Relaxed structures from a DFT study of gaseous AlH2(SiMe3); name: dihydrido(trimethylsilyl)aluminium

They can include metastable forms and fragments. An ion may have rearranged or come apart. Learned potentials proposed many of the starting structures.

The neutral form of AlH2(SiMe3) (1 Al, 3 C, 11 H and 1 Si atoms, singlet), relaxed in ωB97X-D3(BJ):
16
pbc="F F F"
Al -2.345 -0.36 -0.665
H -2.746 -0.827 -2.138
H -3.546 -0.177 0.37
C 1.044 0.493 -1.494
Si -0.013 0.015 -0.011
C 0.693 -1.57 0.728
C 0.115 1.373 1.286
H 2.096 0.626 -1.192
H 0.702 1.437 -1.948
H 1.012 -0.284 -2.275
H 1.742 -1.412 1.031
H 0.676 -2.401 0.005
H 0.132 -1.888 1.622
H -0.247 2.339 0.899
H -0.478 1.128 2.182
H 1.163 1.509 1.601

The cation of AlH2(SiMe3) (1 Al, 3 C, 11 H and 1 Si atoms, charge +1, doublet), relaxed in ωB97X-D3(BJ):
16
pbc="F F F"
Al -2.078 -0.829 -0.396
H -3.008 -0.421 0.792
H -2.05 -1.723 -1.676
C 1.257 0.531 -1.562
Si 0.161 0.34 -0.098
C 0.099 -1.458 0.557
C 0.147 1.625 1.219
H 2.308 0.428 -1.238
H 1.143 1.529 -2.011
H 1.057 -0.233 -2.328
H 0.868 -1.451 1.353
H 0.395 -2.184 -0.212
H -0.786 -1.843 1.11
H -0.054 2.621 0.797
H -0.602 1.411 1.996
H 1.143 1.658 1.696

The anion of AlH2(SiMe3) (1 Al, 3 C, 11 H and 1 Si atoms, charge -1, doublet), relaxed in ωB97X-D3(BJ):
16
pbc="F F F"
Al -2.389 -0.595 -0.859
H -3.035 0.638 -1.717
H -3.363 -1.064 0.368
C 1.095 0.351 -1.495
Si -0.111 -0.083 -0.085
C 0.727 -1.528 0.833
C 0.07 1.384 1.127
H 2.107 0.575 -1.11
H 0.737 1.232 -2.055
H 1.174 -0.484 -2.211
H 1.747 -1.261 1.165
H 0.796 -2.415 0.182
H 0.141 -1.816 1.723
H -0.302 2.316 0.669
H -0.519 1.209 2.043
H 1.125 1.542 1.421
